Relaxed structures from a DFT study of a vacancy of S beside a vacancy of S in the same plane in free-standing monolayer MoSSe (Janus 2H)

They can include metastable forms and reference structures, such as a clean host or a free molecule. Learned potentials proposed many of the starting structures, and made any amorphous part.

A slab (Mo36S34Se36), relaxed in rev-vdW-DF2:
106
Lattice="19.416 0 0 -9.708 16.8147 0 0 0 19" pbc="T T F"
Se -0.019 1.848 7.77
Se -1.645 4.664 7.771
Se 1.616 4.669 7.842
Se 3.237 1.882 7.867
Se 16.215 1.889 7.854
Se 14.559 4.689 7.896
Se -3.258 7.471 7.876
Se 0.012 7.467 7.867
Se -4.862 10.276 7.942
Se -1.613 10.286 7.924
Se -6.475 13.071 7.942
Se -3.23 13.081 7.942
Se -8.103 15.863 7.876
Se -4.842 15.88 7.923
Se 8.105 15.869 7.896
Se 6.476 1.88 7.954
Se 9.716 1.879 7.975
Se 12.959 1.88 7.953
Se 4.843 4.68 7.962
Se 8.083 4.677 7.988
Se 11.321 4.677 7.973
Se 3.239 7.459 7.962
Se 6.464 7.469 7.994
Se 9.696 7.471 7.99
Se 12.929 7.474 7.956
Se 1.63 10.273 7.954
Se 4.855 10.266 7.988
Se 8.082 10.267 7.99
Se 11.316 10.27 7.972
Se 0.015 13.085 7.955
Se 3.249 13.079 7.975
Se 6.474 13.071 7.973
Se 9.701 13.065 7.956
Se -1.604 15.89 7.955
Se 1.635 15.89 7.968
Se 4.871 15.887 7.953
Mo 0.012 0.058 9.535
Mo -1.544 2.845 9.457
Mo 1.524 2.773 9.493
Mo -0.072 5.538 9.493
Mo -3.18 5.587 9.535
Mo 3.202 0.018 9.584
Mo 6.464 0.006 9.648
Mo 16.243 0.045 9.608
Mo 4.819 2.801 9.638
Mo 14.633 2.835 9.608
Mo 3.179 5.572 9.643
Mo -4.844 8.395 9.637
Mo -1.619 8.368 9.584
Mo 1.599 8.378 9.638
Mo -3.234 11.203 9.641
Mo 0.001 11.2 9.648
Mo -8.096 14.027 9.637
Mo -4.859 14.018 9.641
Mo 9.718 0.006 9.671
Mo 12.977 0.019 9.664
Mo 8.084 2.802 9.68
Mo 11.349 2.81 9.674
Mo 6.449 5.596 9.692
Mo 9.71 5.603 9.693
Mo 12.968 5.606 9.655
Mo 4.835 8.392 9.692
Mo 8.083 8.403 9.702
Mo 11.329 8.405 9.682
Mo -6.47 11.211 9.661
Mo 3.233 11.205 9.681
Mo 6.471 11.213 9.694
Mo 9.708 11.213 9.682
Mo -1.615 14.014 9.654
Mo 1.629 14.018 9.671
Mo 4.872 14.029 9.675
Mo 8.103 14.032 9.656
S 3.098 1.878 11.096
S 16.38 1.984 11.082
S 1.395 4.542 11.084
S 14.68 4.68 11.133
S -0.06 7.349 11.096
S -3.183 7.397 11.118
S -8.129 15.964 11.118
S 8.157 15.979 11.133
S 6.433 1.866 11.188
S 9.721 1.872 11.206
S 13.021 1.9 11.176
S 4.791 4.647 11.194
S 8.079 4.663 11.222
S 11.359 4.673 11.209
S 3.184 7.431 11.194
S 6.452 7.462 11.23
S 9.715 7.471 11.227
S 12.972 7.468 11.194
S -1.619 10.227 11.151
S 1.596 10.243 11.188
S -4.839 10.261 11.18
S 4.842 10.27 11.222
S 8.092 10.282 11.227
S 11.337 10.282 11.209
S -6.477 13.098 11.18
S -3.242 13.075 11.175
S -0.002 13.069 11.188
S 3.246 13.087 11.206
S 6.491 13.106 11.209
S 9.718 13.105 11.194
S -4.896 15.904 11.151
S -1.627 15.884 11.188
S 1.643 15.895 11.198
S 4.92 15.931 11.176

A slab (Mo36S34Se36, charge -1, net moment 1 μB), relaxed in rev-vdW-DF2:
106
Lattice="19.416 0 0 -9.708 16.8147 0 0 0 19" pbc="T T F"
Se -0.014 1.827 7.754
Se -1.663 4.681 7.753
Se 1.605 4.661 7.844
Se 3.245 1.872 7.864
Se 16.238 1.903 7.886
Se 14.54 4.684 7.891
Se -3.264 7.503 7.852
Se 0.008 7.477 7.864
Se -4.863 10.286 7.938
Se -1.608 10.299 7.919
Se -6.468 13.067 7.939
Se -3.221 13.087 7.94
Se -8.08 15.843 7.855
Se -4.828 15.877 7.919
Se 8.093 15.857 7.894
Se 6.478 1.88 7.963
Se 9.719 1.881 7.988
Se 12.968 1.884 7.965
Se 4.831 4.676 7.979
Se 8.074 4.675 8.006
Se 11.313 4.676 7.984
Se 3.229 7.45 7.979
Se 6.454 7.463 8.015
Se 9.688 7.468 8.005
Se 12.921 7.476 7.956
Se 1.632 10.274 7.963
Se 4.85 10.26 8.006
Se 8.075 10.262 8.006
Se 11.313 10.269 7.977
Se 0.023 13.092 7.962
Se 3.253 13.081 7.989
Se 6.471 13.065 7.985
Se 9.699 13.058 7.958
Se -1.594 15.893 7.961
Se 1.644 15.896 7.981
Se 4.881 15.894 7.966
Mo 0.046 0.028 9.507
Mo 1.518 2.741 9.488
Mo -1.476 2.886 9.453
Mo -0.1 5.54 9.486
Mo -3.194 5.632 9.502
Mo 3.213 0.003 9.576
Mo 16.253 0.044 9.619
Mo 4.816 2.791 9.645
Mo 14.635 2.844 9.617
Mo -4.844 8.406 9.628
Mo -1.628 8.385 9.576
Mo 1.589 8.379 9.644
Mo -3.232 11.21 9.637
Mo -8.086 14.022 9.63
Mo -4.851 14.016 9.637
Mo 6.471 0.002 9.652
Mo 9.724 0.007 9.682
Mo 12.983 0.023 9.678
Mo 8.083 2.799 9.694
Mo 11.353 2.81 9.685
Mo 3.159 5.56 9.654
Mo 6.439 5.59 9.71
Mo 9.705 5.6 9.708
Mo 12.962 5.611 9.655
Mo 4.824 8.386 9.71
Mo 8.076 8.4 9.718
Mo 11.326 8.407 9.688
Mo -6.468 11.213 9.66
Mo 0.001 11.207 9.652
Mo 3.229 11.206 9.694
Mo 6.466 11.21 9.709
Mo 9.707 11.211 9.689
Mo -1.61 14.017 9.658
Mo 1.632 14.022 9.682
Mo 4.875 14.032 9.686
Mo 8.105 14.026 9.657
S 3.092 1.859 11.096
S 16.419 2.008 11.07
S 1.346 4.511 11.085
S 14.692 4.702 11.124
S -0.08 7.348 11.093
S -3.185 7.413 11.116
S -1.621 10.235 11.149
S -4.89 15.898 11.15
S -8.114 15.956 11.118
S 8.182 15.98 11.125
S 6.43 1.859 11.196
S 9.725 1.872 11.218
S 13.03 1.905 11.187
S 4.773 4.634 11.205
S 8.073 4.658 11.237
S 11.363 4.675 11.218
S 3.163 7.42 11.205
S 6.443 7.456 11.247
S 9.715 7.471 11.238
S 12.977 7.473 11.191
S 1.588 10.243 11.196
S -4.835 10.266 11.176
S 4.835 10.267 11.237
S 8.092 10.283 11.239
S 11.341 10.284 11.213
S -6.471 13.1 11.177
S -3.238 13.077 11.175
S -0.001 13.072 11.195
S 3.248 13.09 11.219
S 6.494 13.108 11.219
S 9.725 13.107 11.193
S -1.623 15.883 11.195
S 1.649 15.898 11.21
S 4.929 15.938 11.188

A slab (Mo36S34Se36, charge -2, net moment 2 μB), relaxed in rev-vdW-DF2:
106
Lattice="19.416 0 0 -9.708 16.8147 0 0 0 19" pbc="T T F"
Se -0.012 1.84 7.765
Se -1.648 4.675 7.765
Se 1.644 4.685 7.786
Se 3.246 1.865 7.861
Se 16.241 1.903 7.898
Se 14.536 4.673 7.887
Se -3.256 7.504 7.856
Se 0.002 7.484 7.86
Se -4.858 10.286 7.943
Se -1.609 10.295 7.927
Se -6.465 13.069 7.943
Se -8.073 15.848 7.856
Se -4.832 15.878 7.927
Se 8.079 15.857 7.887
Se 6.482 1.873 7.96
Se 9.719 1.874 7.992
Se 12.967 1.877 7.971
Se 4.85 4.673 7.958
Se 8.082 4.67 8.001
Se 11.315 4.669 7.983
Se 3.236 7.469 7.958
Se 6.46 7.467 8.002
Se 9.693 7.466 8
Se 12.927 7.474 7.955
Se 1.627 10.282 7.959
Se 4.85 10.269 8
Se 8.077 10.266 8
Se 11.317 10.27 7.977
Se -3.221 13.087 7.95
Se 0.018 13.092 7.971
Se 3.247 13.085 7.992
Se 6.465 13.07 7.983
Se 9.7 13.063 7.955
Se -1.597 15.89 7.971
Se 1.639 15.893 7.99
Se 4.873 15.896 7.971
Mo 0.017 0.013 9.497
Mo 1.52 2.836 9.454
Mo -1.481 2.882 9.482
Mo -0.02 5.504 9.454
Mo -3.217 5.613 9.497
Mo 3.21 0 9.584
Mo 16.244 0.04 9.624
Mo 4.823 2.794 9.631
Mo 14.628 2.838 9.624
Mo 3.177 5.571 9.624
Mo -4.842 8.405 9.628
Mo -1.63 8.385 9.583
Mo 1.595 8.384 9.631
Mo -3.23 11.211 9.645
Mo -8.086 14.024 9.628
Mo -4.85 14.017 9.645
Mo 6.47 0.002 9.658
Mo 9.72 0.004 9.691
Mo 12.975 0.018 9.686
Mo 8.083 2.796 9.692
Mo 11.349 2.806 9.689
Mo 6.446 5.593 9.696
Mo 9.708 5.598 9.704
Mo 12.963 5.603 9.652
Mo 4.831 8.391 9.696
Mo 8.079 8.401 9.709
Mo 11.328 8.405 9.684
Mo -6.466 11.213 9.662
Mo 0.001 11.208 9.658
Mo 3.227 11.207 9.692
Mo 6.466 11.213 9.704
Mo 9.707 11.213 9.684
Mo -1.612 14.016 9.67
Mo 1.628 14.021 9.691
Mo 4.869 14.031 9.689
Mo 8.098 14.03 9.652
S 3.074 1.889 11.067
S 16.409 2 11.089
S 1.395 4.542 11.116
S 14.686 4.692 11.135
S -0.063 7.323 11.067
S -3.189 7.4 11.113
S -8.13 15.957 11.113
S 8.17 15.977 11.134
S 6.425 1.863 11.195
S 9.72 1.872 11.223
S 13.024 1.9 11.194
S 4.777 4.639 11.186
S 8.074 4.659 11.23
S 11.363 4.673 11.217
S 3.17 7.422 11.185
S 6.445 7.458 11.235
S 9.715 7.471 11.232
S 12.979 7.469 11.186
S -1.619 10.232 11.156
S 1.59 10.238 11.195
S -4.835 10.263 11.18
S 4.836 10.267 11.23
S 8.092 10.283 11.232
S 11.34 10.283 11.209
S -6.473 13.101 11.18
S -3.24 13.076 11.187
S -0.002 13.07 11.205
S 3.245 13.087 11.223
S 6.492 13.109 11.217
S 9.722 13.11 11.186
S -4.893 15.902 11.156
S -1.626 15.883 11.205
S 1.643 15.895 11.22
S 4.921 15.934 11.194
